Relaxed surfaces of SnAg3Li3 (R3m)

Miller indices refer to the conventional cell with roughly a = 4.6 Å, c = 19.6 Å. A slab's termination, or an adsorbate's site, needn't be the most stable one. Unless it was free, the lattice is the bulk crystal's, which may come from another functional.

A (0001) slab with H added as an adsorbate (Ag18HLi18Sn6), relaxed in r2SCAN+rVV10 with the first 30 atoms held:
43
Lattice="0 7.862 0 -6.8087 3.931 0 0 0 26.4134" pbc="T T F"
Li 0 0 5.906
Li -2.27 3.931 5.906
Li -4.539 7.862 5.906
Sn -4.539 2.621 7
Sn 0 2.621 7
Sn -2.27 6.552 7
Ag -2.27 1.31 7.637
Ag -4.539 5.241 7.637
Ag 0 5.241 7.637
Li 0 0 8.737
Li -2.27 3.931 8.737
Li -4.539 7.862 8.737
Ag -4.539 2.621 9.788
Ag 0 2.621 9.788
Ag -2.27 6.552 9.788
Li -2.27 1.31 10.625
Li -4.539 5.241 10.625
Li 0 5.241 10.625
Ag 0 0 11.467
Ag -2.27 3.931 11.467
Ag -4.539 7.862 11.467
Li -4.539 2.621 12.446
Li 0 2.621 12.446
Li -2.27 6.552 12.446
Sn -2.27 1.31 13.452
Sn -4.539 5.241 13.452
Sn 0 5.241 13.452
Ag 0 0 14.378
Ag -2.27 3.931 14.378
Ag -4.539 7.862 14.378
Li 0 2.621 15.093
Li -2.274 6.523 15.095
Li -4.567 10.493 15.095
Ag -4.593 5.211 16.323
Ag -0.053 5.21 16.323
Ag -2.388 9.104 16.265
Li -2.307 3.744 17.279
Li -4.525 7.87 17.278
Li -0.181 7.923 17.279
Ag -2.334 6.358 17.579
Ag -6.732 6.596 17.602
Ag -4.739 10.524 17.579
H -1.551 1.725 17.806

A (0001) slab with H added as an adsorbate (Ag18HLi18Sn6), relaxed in r2SCAN+rVV10 with the first 30 atoms held:
43
Lattice="0 7.862 0 -6.8087 3.931 0 0 0 26.4134" pbc="T T F"
Li 0 0 5.906
Li -2.27 3.931 5.906
Li -4.539 7.862 5.906
Sn -4.539 2.621 7
Sn 0 2.621 7
Sn -2.27 6.552 7
Ag -2.27 1.31 7.637
Ag -4.539 5.241 7.637
Ag 0 5.241 7.637
Li 0 0 8.737
Li -2.27 3.931 8.737
Li -4.539 7.862 8.737
Ag -4.539 2.621 9.788
Ag 0 2.621 9.788
Ag -2.27 6.552 9.788
Li -2.27 1.31 10.625
Li -4.539 5.241 10.625
Li 0 5.241 10.625
Ag 0 0 11.467
Ag -2.27 3.931 11.467
Ag -4.539 7.862 11.467
Li -4.539 2.621 12.446
Li 0 2.621 12.446
Li -2.27 6.552 12.446
Sn -2.27 1.31 13.452
Sn -4.539 5.241 13.452
Sn 0 5.241 13.452
Ag 0 0 14.378
Ag -2.27 3.931 14.378
Ag -4.539 7.862 14.378
Li -4.519 2.613 15.094
Li -6.806 6.573 15.094
Li -2.225 6.578 15.093
Ag -2.226 1.4 16.34
Ag -4.421 5.31 16.276
Ag -6.709 9.165 16.34
Li -6.723 3.981 17.143
Li -2.146 3.975 17.282
Li -4.44 7.947 17.282
Ag -4.485 2.705 17.6
Ag -6.708 6.556 17.6
Ag -2.111 6.643 17.566
H -5.176 4.874 17.852

A (0001) slab with H added as an adsorbate (Ag18HLi18Sn6), relaxed in r2SCAN+rVV10 with the first 30 atoms held:
43
Lattice="0 7.862 0 -6.8087 3.931 0 0 0 26.4134" pbc="T T F"
Li 0 0 5.906
Li -2.27 3.931 5.906
Li -4.539 7.862 5.906
Sn -4.539 2.621 7
Sn 0 2.621 7
Sn -2.27 6.552 7
Ag -2.27 1.31 7.637
Ag -4.539 5.241 7.637
Ag 0 5.241 7.637
Li 0 0 8.737
Li -2.27 3.931 8.737
Li -4.539 7.862 8.737
Ag -4.539 2.621 9.788
Ag 0 2.621 9.788
Ag -2.27 6.552 9.788
Li -2.27 1.31 10.625
Li -4.539 5.241 10.625
Li 0 5.241 10.625
Ag 0 0 11.467
Ag -2.27 3.931 11.467
Ag -4.539 7.862 11.467
Li -4.539 2.621 12.446
Li 0 2.621 12.446
Li -2.27 6.552 12.446
Sn -2.27 1.31 13.452
Sn -4.539 5.241 13.452
Sn 0 5.241 13.452
Ag 0 0 14.378
Ag -2.27 3.931 14.378
Ag -4.539 7.862 14.378
Li -0.024 2.634 15.109
Li -2.246 6.565 15.109
Li -4.539 10.455 15.109
Ag -4.539 5.241 16.19
Ag -2.27 1.31 16.324
Ag 0 5.241 16.324
Li -6.619 4.04 17.305
Li -2.459 4.04 17.305
Li -4.539 7.643 17.305
Ag -0.219 2.747 17.611
Ag -2.05 6.678 17.611
Ag -4.539 10.229 17.611
H -4.539 5.241 17.906
